Relaxed structures from a DFT study of these cases:
- the reaction Zr(THF)* + THF(g) → Zr(THF)2* at a top Zr atom (originally bonded to 6 F) on β-ZrF4(100)
- the reaction Zr(THF)2* + 4 F* → Zr vacancy + ZrF4(THF)2(g) at a top Zr atom (originally bonded to 6 F) on β-ZrF4(100)
- the reaction Zr* + 4 F* → Zr vacancy + ZrF4(g) at a top Zr atom (originally bonded to 6 F) on β-ZrF4(100)
- the reaction Zr* + 4 F* + 2 THF(g) → Zr vacancy + ZrF4(THF)2(g) at a top Zr atom (originally bonded to 6 F) on β-ZrF4(100)
- the etch reaction ZrF4(s) + 2 THF(g) → ZrF4(THF)2(g) of bulk ZrF4 (C2/c)
- a top Zr atom (originally bonded to 6 F) carrying 1 THF on β-ZrF4(100)
- a top Zr atom (originally bonded to 6 F) carrying 2 THF on β-ZrF4(100)

They can include metastable forms and reference structures, such as a clean host or a free molecule. Learned potentials proposed many of the starting structures, and made any amorphous part.

A slab (C8F128H16O2Zr32), relaxed in r2SCAN+rVV10 with the first 54 atoms held:
186
Lattice="12.5928 0 0 3.1541 12.1914 0 0 0 32.5" pbc="T T F"
F 8.293 0.229 6.013
F 3.203 1.425 6
F 3.574 6.325 6.014
F 11.076 7.521 6
F 10.513 4.226 6.604
F 6.764 6.041 6.618
F 5.794 10.322 6.604
F 14.638 12.137 6.618
F 1.495 4.386 6.896
F 9.369 10.482 6.896
F 5.878 0.895 7.079
F 13.751 6.991 7.079
F 4.005 3.724 7.285
F 11.879 9.819 7.285
Zr 4.113 1.719 7.613
Zr 2.83 5.574 7.57
Zr 11.987 7.815 7.613
Zr 10.704 11.67 7.57
F 10.845 2.102 8.087
F 6.126 8.197 8.088
F 8.74 5.354 8.188
F 4.021 11.45 8.188
F 11.486 5.972 8.32
F 6.767 12.068 8.32
F 4.787 5.819 8.4
F 12.66 11.915 8.4
Zr 11.532 0.152 8.48
Zr 10.416 4.125 8.471
Zr 6.812 6.248 8.48
Zr 5.697 10.221 8.471
F 7.436 0.999 9.049
F 2.662 2.151 9
F 2.717 7.094 9.049
F 10.536 8.247 9.001
F 0.376 1.393 9.327
F 5.309 2.244 9.284
F 8.855 3.015 9.265
F 12.305 3.808 9.312
F 6.688 4.335 9.289
F 8.249 7.488 9.327
F 13.182 8.34 9.285
F 4.135 9.111 9.265
F 7.586 9.904 9.312
F 14.561 10.431 9.289
F 2.225 4.56 9.396
F 10.1 10.656 9.396
F 10.72 0.757 10.428
Zr 7.088 2.545 10.386
Zr 1.327 2.974 10.4
F 10.132 5.055 10.414
F 6.001 6.853 10.428
Zr 2.369 8.641 10.386
Zr 9.201 9.069 10.4
F 5.413 11.15 10.414
F 6.198 0.956 11.441
F 9.72 7.286 11.443
F 1.83 1.196 11.464
F 8.639 1.644 11.489
F 3.098 3.336 11.492
F 8.029 4.058 11.453
F 14.102 7.049 11.458
F 3.924 7.74 11.485
F 10.953 9.443 11.499
F 13.483 9.584 11.526
F 3.306 10.156 11.454
F 8.662 10.751 11.527
F 12.281 2.459 11.569
F 5.621 3.463 11.568
F 13.398 4.633 11.562
F 7.578 8.548 11.569
Zr 9.385 5.395 12.332
F 5.586 9.58 12.349
Zr 4.663 11.483 12.347
F 12.211 0.097 12.371
Zr 10.614 1.463 12.368
F 10.289 3.484 12.386
F 7.498 6.198 12.361
Zr 5.881 7.56 12.372
F 12.958 11.784 12.741
F 5.095 5.678 12.759
F 11.389 5.669 12.785
F 6.663 11.779 12.805
F 2.699 5.189 13.124
F 12.476 7.876 13.106
F 10.561 11.261 13.142
Zr 8.686 12.078 13.148
F 4.599 1.784 13.196
Zr 4.285 3.814 13.177
Zr 13.402 5.989 13.181
Zr 12.186 9.905 13.158
F 6.924 1.27 13.935
F 1.472 0.634 14.011
F 9.309 1.793 13.973
F 2.627 2.852 14.047
F 8.597 4.347 13.997
F 9.39 6.757 13.96
F 2.16 7.334 14.043
F 4.563 7.896 13.972
F 14.099 9.721 14.018
F 8.38 10.114 14
F 3.938 10.403 13.982
F 11.818 1.849 14.112
F 6.21 3.663 14.072
F 13.097 4.082 14.106
F 7.082 7.964 14.076
F 10.578 8.919 14.079
F 4.933 0.143 15.109
Zr 7.819 2.735 15.087
F 4.15 4.614 15.123
F 12.677 6.351 15.112
Zr 8.857 8.403 15.123
F 12.063 10.711 15.092
Zr 0.967 2.285 15.192
Zr 3.098 8.862 15.158
F 9.598 3.249 16.041
F 8.276 0.974 16.197
F 2.718 1.452 16.156
F 6.078 2.21 16.167
F 8.047 6.763 16.179
F 3.51 7.045 16.226
F 4.877 9.232 16.155
F 9.76 10.015 16.219
F 1.897 3.846 16.335
F 10.451 7.552 16.285
F 13.945 8.379 16.268
F 15.307 10.546 16.26
F 12.14 3.112 16.446
F 0.343 0.762 16.51
F 7.373 4.238 16.507
F 7.456 9.159 16.454
Zr 4.553 1.123 17.026
Zr 11.239 11.238 17.005
Zr 3.342 5.14 17.054
Zr 12.378 7.249 17.058
F 11.516 5.373 17.228
F 6.821 11.476 17.234
F 13.257 11.663 17.208
F 4.146 3.204 17.35
F 5.381 5.712 17.283
F 14.091 6.073 17.395
F 11.925 9.294 17.369
F 9.419 12.178 17.394
Zr 10.612 3.557 17.881
Zr 7.331 5.749 17.898
Zr 6.022 9.577 17.948
F 11.148 1.557 18.149
F 4.542 11.038 18.123
Zr 15.142 11.752 18.075
F 9.277 5.317 18.188
H 2.11 1.541 18.545
F 8.928 2.859 18.539
F 7.139 7.67 18.458
F 4.691 8.409 18.663
F 14.889 9.959 18.687
F 4.503 1.182 18.923
F 3.365 5.107 18.941
F 12.26 7.263 18.944
F 11.268 11.319 18.904
H 0.801 2.677 19.004
C 1.43 1.854 19.336
F 11.509 3.864 19.543
O 0.546 0.722 19.625
F 6.873 4.991 19.563
F 6.802 10.149 19.591
H 12.959 9.958 20.016
O 13.894 11.826 19.999
H 9.373 1.194 20.101
H 3.091 2.629 20.475
H 11.025 1.585 20.636
C 2.149 2.109 20.638
H 4.243 11.16 20.618
H 3.151 0.19 20.665
C 10.234 0.839 20.665
C 13.418 10.633 20.73
C 1.011 0.034 20.839
C 2.332 0.692 21.181
H 14.299 10.158 21.165
H 1.519 2.712 21.298
H 11.454 11.229 21.363
H 0.245 0.201 21.598
C 12.461 11.168 21.775
C 9.851 0.375 22.053
H 2.523 0.665 22.253
H 9.119 1.042 22.507
H 10.726 0.329 22.706
H 12.442 10.528 22.657

A slab (C8F128H16O2Zr32), relaxed in r2SCAN+rVV10 with the first 54 atoms held:
186
Lattice="12.5928 0 0 3.1541 12.1914 0 0 0 32.5" pbc="T T F"
F 8.293 0.229 6.013
F 3.203 1.425 6
F 3.574 6.325 6.014
F 11.076 7.521 6
F 10.513 4.226 6.604
F 6.764 6.041 6.618
F 5.794 10.322 6.604
F 14.638 12.137 6.618
F 1.495 4.386 6.896
F 9.369 10.482 6.896
F 5.878 0.895 7.079
F 13.751 6.991 7.079
F 4.005 3.724 7.285
F 11.879 9.819 7.285
Zr 4.113 1.719 7.613
Zr 2.83 5.574 7.57
Zr 11.987 7.815 7.613
Zr 10.704 11.67 7.57
F 10.845 2.102 8.087
F 6.126 8.197 8.088
F 8.74 5.354 8.188
F 4.021 11.45 8.188
F 11.486 5.972 8.32
F 6.767 12.068 8.32
F 4.787 5.819 8.4
F 12.66 11.915 8.4
Zr 11.532 0.152 8.48
Zr 10.416 4.125 8.471
Zr 6.812 6.248 8.48
Zr 5.697 10.221 8.471
F 7.436 0.999 9.049
F 2.662 2.151 9
F 2.717 7.094 9.049
F 10.536 8.247 9.001
F 0.376 1.393 9.327
F 5.309 2.244 9.284
F 8.855 3.015 9.265
F 12.305 3.808 9.312
F 6.688 4.335 9.289
F 8.249 7.488 9.327
F 13.182 8.34 9.285
F 4.135 9.111 9.265
F 7.586 9.904 9.312
F 14.561 10.431 9.289
F 2.225 4.56 9.396
F 10.1 10.656 9.396
F 10.72 0.757 10.428
Zr 7.088 2.545 10.386
Zr 1.327 2.974 10.4
F 10.132 5.055 10.414
F 6.001 6.853 10.428
Zr 2.369 8.641 10.386
Zr 9.201 9.069 10.4
F 5.413 11.15 10.414
F 6.196 0.956 11.441
F 9.721 7.286 11.443
F 1.832 1.197 11.464
F 8.638 1.644 11.49
F 3.098 3.337 11.493
F 8.028 4.058 11.453
F 14.1 7.048 11.456
F 3.922 7.74 11.486
F 10.953 9.443 11.5
F 13.482 9.583 11.525
F 3.306 10.157 11.452
F 8.662 10.751 11.529
F 12.282 2.459 11.569
F 5.622 3.463 11.569
F 13.399 4.632 11.562
F 7.58 8.547 11.57
Zr 9.386 5.395 12.333
F 5.587 9.579 12.343
Zr 4.664 11.482 12.345
F 12.212 0.097 12.372
Zr 10.614 1.463 12.368
F 10.289 3.484 12.386
F 7.498 6.197 12.362
Zr 5.881 7.56 12.372
F 12.958 11.784 12.739
F 5.094 5.678 12.76
F 11.389 5.668 12.787
F 6.663 11.778 12.807
F 2.699 5.189 13.126
F 12.475 7.875 13.108
F 10.56 11.261 13.143
Zr 8.686 12.078 13.149
F 4.598 1.783 13.199
Zr 4.285 3.813 13.178
Zr 13.403 5.99 13.18
Zr 12.185 9.906 13.158
F 6.923 1.271 13.934
F 1.473 0.633 14.013
F 9.31 1.791 13.973
F 2.628 2.853 14.046
F 8.597 4.346 13.996
F 9.39 6.757 13.96
F 2.162 7.339 14.035
F 4.566 7.897 13.974
F 14.098 9.723 14.014
F 8.38 10.114 14.002
F 3.944 10.4 13.977
F 11.818 1.85 14.112
F 6.21 3.663 14.074
F 13.097 4.083 14.107
F 7.082 7.964 14.076
F 10.577 8.92 14.081
F 4.938 0.14 15.113
Zr 7.819 2.734 15.087
F 4.151 4.611 15.125
F 12.683 6.351 15.113
Zr 8.857 8.403 15.124
F 12.061 10.712 15.093
Zr 0.968 2.285 15.191
Zr 3.097 8.864 15.155
F 9.598 3.248 16.038
F 8.268 0.974 16.197
F 2.72 1.454 16.156
F 6.076 2.21 16.17
F 8.046 6.763 16.179
F 3.509 7.042 16.222
F 4.867 9.232 16.166
F 9.756 10.015 16.223
F 15.305 10.568 16.23
F 1.897 3.846 16.336
F 10.451 7.55 16.284
F 13.948 8.381 16.264
F 12.139 3.111 16.443
F 0.348 0.766 16.515
F 7.371 4.239 16.504
F 7.451 9.159 16.453
Zr 4.552 1.122 17.029
Zr 11.238 11.235 17.008
Zr 3.343 5.14 17.054
Zr 12.381 7.251 17.057
F 11.52 5.372 17.224
F 6.816 11.475 17.236
F 13.252 11.686 17.204
F 5.381 5.713 17.285
F 4.145 3.203 17.353
F 14.092 6.076 17.399
F 11.929 9.294 17.358
F 9.421 12.178 17.408
Zr 10.616 3.559 17.878
Zr 7.332 5.748 17.897
Zr 6.022 9.575 17.952
F 4.534 11.032 18.13
Zr 15.139 11.746 18.064
F 11.159 1.56 18.159
F 9.279 5.321 18.182
F 8.923 2.862 18.522
F 7.136 7.669 18.458
H 2.09 1.552 18.561
F 14.86 9.933 18.61
F 4.692 8.412 18.678
F 4.493 1.18 18.927
F 3.366 5.111 18.941
F 12.254 7.264 18.941
F 11.28 11.293 18.909
H 0.777 2.675 19.04
C 1.41 1.851 19.359
F 11.491 3.875 19.547
O 0.531 0.712 19.638
F 6.878 4.993 19.564
F 6.799 10.151 19.595
H 9.501 1.213 19.812
O 13.91 11.758 20
H 12.849 9.991 20.28
H 3.074 2.62 20.498
C 10.077 0.729 20.591
H 4.252 11.14 20.601
H 3.146 0.182 20.664
C 2.134 2.095 20.66
C 1.008 0.01 20.838
C 13.615 10.561 20.805
H 10.856 1.408 20.948
H 14.525 9.971 20.866
C 2.325 0.672 21.186
H 1.505 2.687 21.329
H 11.388 12.092 21.314
H 0.243 0.155 21.604
C 9.216 0.169 21.705
C 13.131 11.109 22.128
H 2.518 0.634 22.258
H 9.086 0.891 22.511
H 12.509 10.384 22.652
H 13.976 11.365 22.772

A slab (C8F128H16O2Zr32), relaxed in r2SCAN+rVV10 with the first 54 atoms held:
186
Lattice="12.5928 0 0 3.1541 12.1914 0 0 0 32.5" pbc="T T F"
F 8.293 0.229 6.013
F 3.203 1.425 6
F 3.574 6.325 6.014
F 11.076 7.521 6
F 10.513 4.226 6.604
F 6.764 6.041 6.618
F 5.794 10.322 6.604
F 14.638 12.137 6.618
F 1.495 4.386 6.896
F 9.369 10.482 6.896
F 5.878 0.895 7.079
F 13.751 6.991 7.079
F 4.005 3.724 7.285
F 11.879 9.819 7.285
Zr 4.113 1.719 7.613
Zr 2.83 5.574 7.57
Zr 11.987 7.815 7.613
Zr 10.704 11.67 7.57
F 10.845 2.102 8.087
F 6.126 8.197 8.088
F 8.74 5.354 8.188
F 4.021 11.45 8.188
F 11.486 5.972 8.32
F 6.767 12.068 8.32
F 4.787 5.819 8.4
F 12.66 11.915 8.4
Zr 11.532 0.152 8.48
Zr 10.416 4.125 8.471
Zr 6.812 6.248 8.48
Zr 5.697 10.221 8.471
F 7.436 0.999 9.049
F 2.662 2.151 9
F 2.717 7.094 9.049
F 10.536 8.247 9.001
F 0.376 1.393 9.327
F 5.309 2.244 9.284
F 8.855 3.015 9.265
F 12.305 3.808 9.312
F 6.688 4.335 9.289
F 8.249 7.488 9.327
F 13.182 8.34 9.285
F 4.135 9.111 9.265
F 7.586 9.904 9.312
F 14.561 10.431 9.289
F 2.225 4.56 9.396
F 10.1 10.656 9.396
F 10.72 0.757 10.428
Zr 7.088 2.545 10.386
Zr 1.327 2.974 10.4
F 10.132 5.055 10.414
F 6.001 6.853 10.428
Zr 2.369 8.641 10.386
Zr 9.201 9.069 10.4
F 5.413 11.15 10.414
F 6.193 0.957 11.442
F 9.72 7.286 11.442
F 1.833 1.198 11.463
F 8.637 1.643 11.489
F 3.105 3.339 11.484
F 8.028 4.057 11.453
F 14.104 7.046 11.453
F 3.924 7.741 11.486
F 10.949 9.443 11.507
F 13.485 9.586 11.529
F 3.307 10.155 11.453
F 8.662 10.752 11.526
F 12.281 2.459 11.567
F 5.622 3.461 11.569
F 13.404 4.629 11.565
F 7.578 8.549 11.569
Zr 9.386 5.395 12.333
Zr 4.663 11.482 12.346
F 12.21 0.096 12.368
Zr 10.613 1.463 12.366
F 10.288 3.484 12.385
F 7.5 6.198 12.362
Zr 5.882 7.56 12.375
F 5.586 9.581 12.351
F 12.956 11.786 12.739
F 5.097 5.678 12.763
F 11.391 5.67 12.778
F 6.664 11.778 12.808
F 2.702 5.196 13.124
F 12.478 7.878 13.094
Zr 8.687 12.073 13.148
F 4.597 1.783 13.213
Zr 4.282 3.812 13.172
Zr 13.403 5.995 13.18
Zr 12.189 9.908 13.165
F 10.56 11.256 13.152
F 6.926 1.271 13.924
F 1.469 0.632 14.004
F 9.311 1.793 13.975
F 2.605 2.858 14.013
F 8.598 4.347 13.998
F 9.399 6.759 13.959
F 2.158 7.343 14.042
F 4.562 7.898 13.973
F 14.098 9.725 14.026
F 8.389 10.097 13.992
F 3.934 10.404 13.981
F 11.818 1.852 14.105
F 6.212 3.666 14.068
F 13.09 4.097 14.112
F 7.084 7.958 14.079
F 10.6 8.916 14.104
F 4.952 0.118 15.111
Zr 7.809 2.731 15.082
F 4.147 4.591 15.124
F 12.669 6.369 15.107
Zr 8.865 8.399 15.126
F 12.077 10.729 15.101
Zr 0.967 2.289 15.179
Zr 3.099 8.867 15.164
F 9.583 3.247 16.046
F 2.741 1.457 16.111
F 8.268 0.975 16.2
F 6.061 2.197 16.155
F 8.044 6.748 16.172
F 3.512 7.036 16.218
F 4.883 9.233 16.152
F 9.764 10.028 16.219
F 1.9 3.835 16.332
F 10.441 7.553 16.305
F 13.957 8.378 16.279
F 15.314 10.555 16.271
F 12.13 3.111 16.428
F 0.37 0.765 16.502
F 7.359 4.218 16.513
F 7.467 9.144 16.458
Zr 4.542 1.102 17.028
Zr 3.343 5.133 17.05
Zr 11.247 11.242 17.016
Zr 12.38 7.251 17.059
F 11.513 5.375 17.222
F 6.791 11.455 17.193
F 5.38 5.71 17.268
F 13.264 11.687 17.268
F 4.148 3.194 17.368
F 14.088 6.061 17.384
F 11.934 9.295 17.358
F 9.416 12.185 17.421
Zr 10.606 3.557 17.872
Zr 7.323 5.739 17.892
Zr 6.032 9.552 17.947
Zr 15.185 11.779 18.092
F 11.193 1.573 18.161
F 9.265 5.294 18.175
F 4.54 10.995 18.162
H 2.124 1.915 18.412
F 7.152 7.657 18.461
F 8.96 2.812 18.564
F 4.702 8.371 18.643
F 14.846 9.993 18.688
H 13.241 2.807 18.847
F 4.388 1.123 18.923
F 3.368 5.124 18.936
F 12.27 7.261 18.943
F 11.247 11.282 18.915
C 1.401 2.114 19.2
O 0.72 0.86 19.51
F 6.863 4.967 19.549
F 11.456 3.917 19.552
F 6.853 10.131 19.566
H 12.998 10.152 19.991
O 14.098 11.907 20.099
H 5.534 11.987 20.193
H 3.14 2.693 20.336
H 10.932 1.77 20.376
C 2.072 2.564 20.499
C 1.476 0.25 20.601
H 8.62 0.971 20.57
H 1.66 3.512 20.84
C 13.425 10.773 20.768
C 10.718 0.878 20.948
H 3.99 11.673 21.037
H 14.195 10.211 21.297
C 9.287 0.708 21.39
C 1.792 1.426 21.497
H 11.394 10.982 21.51
C 12.382 11.398 21.698
H 11.412 0.807 21.794
H 2.646 1.217 22.139
H 0.935 1.668 22.128
H 9.047 1.33 22.252
H 12.644 11.212 22.74

A slab (C8F128H16O2Zr32), relaxed in r2SCAN+rVV10 with the first 54 atoms held:
186
Lattice="12.5928 0 0 3.1541 12.1914 0 0 0 32.5" pbc="T T F"
F 8.293 0.229 6.013
F 3.203 1.425 6
F 3.574 6.325 6.014
F 11.076 7.521 6
F 10.513 4.226 6.604
F 6.764 6.041 6.618
F 5.794 10.322 6.604
F 14.638 12.137 6.618
F 1.495 4.386 6.896
F 9.369 10.482 6.896
F 5.878 0.895 7.079
F 13.751 6.991 7.079
F 4.005 3.724 7.285
F 11.879 9.819 7.285
Zr 4.113 1.719 7.613
Zr 2.83 5.574 7.57
Zr 11.987 7.815 7.613
Zr 10.704 11.67 7.57
F 10.845 2.102 8.087
F 6.126 8.197 8.088
F 8.74 5.354 8.188
F 4.021 11.45 8.188
F 11.486 5.972 8.32
F 6.767 12.068 8.32
F 4.787 5.819 8.4
F 12.66 11.915 8.4
Zr 11.532 0.152 8.48
Zr 10.416 4.125 8.471
Zr 6.812 6.248 8.48
Zr 5.697 10.221 8.471
F 7.436 0.999 9.049
F 2.662 2.151 9
F 2.717 7.094 9.049
F 10.536 8.247 9.001
F 0.376 1.393 9.327
F 5.309 2.244 9.284
F 8.855 3.015 9.265
F 12.305 3.808 9.312
F 6.688 4.335 9.289
F 8.249 7.488 9.327
F 13.182 8.34 9.285
F 4.135 9.111 9.265
F 7.586 9.904 9.312
F 14.561 10.431 9.289
F 2.225 4.56 9.396
F 10.1 10.656 9.396
F 10.72 0.757 10.428
Zr 7.088 2.545 10.386
Zr 1.327 2.974 10.4
F 10.132 5.055 10.414
F 6.001 6.853 10.428
Zr 2.369 8.641 10.386
Zr 9.201 9.069 10.4
F 5.413 11.15 10.414
F 14.086 7.041 11.44
F 9.708 7.287 11.43
F 6.215 0.964 11.475
F 1.831 1.188 11.466
F 8.64 1.641 11.475
F 3.091 3.333 11.492
F 5.611 3.469 11.546
F 8.019 4.06 11.464
F 13.385 4.638 11.543
F 3.917 7.742 11.488
F 7.561 8.557 11.545
F 10.956 9.432 11.507
F 13.483 9.574 11.534
F 3.302 10.156 11.471
F 12.286 2.457 11.559
F 8.68 10.745 11.558
Zr 9.377 5.401 12.339
F 12.219 0.101 12.394
Zr 10.607 1.472 12.366
F 10.287 3.491 12.355
F 7.486 6.198 12.379
Zr 5.891 7.561 12.366
F 5.568 9.583 12.366
Zr 4.666 11.483 12.357
F 5.084 5.68 12.747
F 12.974 11.782 12.747
F 11.379 5.669 12.777
F 6.673 11.777 12.812
F 2.683 5.156 13.139
F 12.471 7.873 13.126
F 10.583 11.279 13.133
F 4.62 1.783 13.202
Zr 4.304 3.808 13.17
Zr 13.385 5.973 13.152
Zr 12.179 9.91 13.161
Zr 8.699 12.087 13.188
F 9.283 1.822 13.942
F 9.388 6.816 13.929
F 1.493 0.627 14.013
F 2.64 2.809 14.024
F 6.264 3.647 14.033
F 8.658 4.375 14.026
F 2.162 7.317 13.96
F 4.567 7.867 13.967
F 7.088 8.043 14.035
F 14.108 9.715 14.018
F 3.938 10.391 14.043
F 6.901 1.228 14.062
F 11.814 1.914 14.071
F 13.093 4.059 14.073
F 10.591 8.956 14.117
F 8.405 10.164 14.054
Zr 7.847 2.779 15.147
F 4.18 4.531 15.103
F 12.669 6.286 15.094
Zr 3.066 8.776 15.09
F 12.112 10.741 15.099
F 4.851 0.167 15.167
Zr 0.98 2.309 15.154
Zr 8.854 8.426 15.162
F 9.676 3.187 16.06
F 7.958 6.797 16.072
F 12.663 0.72 16.199
F 8.369 0.973 16.199
F 6.091 2.268 16.224
F 3.48 6.966 16.165
F 13.924 8.265 16.204
F 4.778 9.073 16.207
F 2.686 1.416 16.267
F 1.94 3.838 16.261
F 10.429 7.525 16.269
F 9.79 10.041 16.272
F 7.401 9.21 16.447
F 15.229 10.336 16.399
F 12.22 3.1 16.538
F 7.465 4.283 16.501
Zr 12.347 7.169 17.047
Zr 11.331 11.245 17.022
Zr 4.61 1.146 17.074
Zr 3.384 5.104 17.056
F 5.39 5.536 17.193
F 4.835 11.465 17.187
F 11.424 5.358 17.307
F 11.976 9.255 17.305
F 13.398 11.626 17.328
F 6.397 0.076 17.405
F 4.109 3.167 17.408
F 14.071 6.002 17.366
F 7.175 11.39 17.545
Zr 5.908 9.772 17.826
Zr 10.618 3.425 17.942
Zr 7.357 5.954 17.946
Zr 15.458 11.753 17.896
F 6.017 7.744 18.122
F 11.499 1.423 18.29
F 9.152 4.89 18.256
F 9.154 2.344 18.57
F 8.48 7.373 18.597
F 3.868 9.979 18.671
H 0.825 2.535 18.799
H 2.5 1.934 18.944
F 3.361 5.181 18.946
F 12.404 7.299 18.938
F 11.351 11.21 18.925
F 4.581 1.228 18.978
H 13.574 9.431 19.263
C 1.516 1.96 19.402
O 1.02 0.579 19.452
F 11.537 3.791 19.58
F 6.716 5.204 19.563
F 6.406 9.908 19.65
O 14.442 11.263 19.778
H 9.693 0.381 20.092
C 14.017 9.89 20.144
H 14.923 9.358 20.432
H 5.817 11.998 20.457
C 10.58 0.047 20.628
C 1.614 0.016 20.664
H 11.262 0.881 20.776
C 1.601 2.418 20.856
H 12.013 10.091 20.9
H 4.243 11.28 20.88
H 2.562 2.9 21.029
H 0.812 3.133 21.082
C 13.031 10.072 21.284
C 1.45 1.124 21.684
C 13.407 11.437 21.864
H 13.119 9.263 22.007
H 0.465 1.075 22.151
H 12.594 11.892 22.43
H 2.199 1.042 22.471
H 14.284 11.359 22.513

A molecule (C8F4H16O2Zr), relaxed in r2SCAN+rVV10:
31
C8F4H16O2Zr
Zr 1.149 0.972 0.626
F 1.298 -0.817 1.406
F 1.305 2.01 2.239
F 2.907 1.204 -0.143
F 0.128 2.176 -0.529
O -1.027 0.532 1.253
C -1.32 -0.163 2.501
C -2.697 0.329 2.903
C -3.357 0.579 1.547
C -2.221 1.199 0.758
H -1.299 -1.234 2.294
H -0.53 0.081 3.209
H -3.228 -0.398 3.516
H -2.618 1.263 3.464
H -3.667 -0.365 1.095
H -4.223 1.237 1.603
H -2.264 1.035 -0.317
H -2.117 2.269 0.949
O 0.79 -0.379 -1.277
C 1.184 0.194 -2.551
C 2.535 -0.446 -2.885
C 2.61 -1.679 -1.956
C 1.215 -1.76 -1.358
H 1.205 1.273 -2.429
H 0.413 -0.074 -3.28
H 2.58 -0.721 -3.939
H 3.351 0.243 -2.675
H 2.88 -2.594 -2.484
H 3.339 -1.511 -1.164
H 0.516 -2.282 -2.021
H 1.167 -2.174 -0.356

A molecule (C8F4H16O2Zr), relaxed in r2SCAN+rVV10:
31
C8F4H16O2Zr
Zr -1.666 0.182 0.041
F -1.15 -0.845 -1.54
F -3.024 -0.941 0.83
F -0.969 1.103 1.615
F -2.806 1.545 -0.714
O 0.043 1.481 -0.867
C 0.428 1.408 -2.268
C 1.303 2.625 -2.483
C 0.617 3.658 -1.591
C 0.249 2.838 -0.368
H 0.921 0.451 -2.419
H -0.479 1.442 -2.877
H 2.32 2.431 -2.133
H 1.348 2.919 -3.531
H -0.285 4.036 -2.078
H 1.253 4.505 -1.338
H -0.666 3.159 0.124
H 1.054 2.792 0.367
O -0.218 -1.41 0.939
C 0.061 -2.677 0.281
C 0.703 -3.531 1.355
C -0.059 -3.084 2.601
C -0.174 -1.586 2.389
H -0.885 -3.099 -0.068
H 0.693 -2.465 -0.578
H 0.604 -4.595 1.146
H 1.765 -3.292 1.449
H 0.45 -3.327 3.533
H -1.052 -3.54 2.62
H 0.697 -1.04 2.754
H -1.076 -1.146 2.809
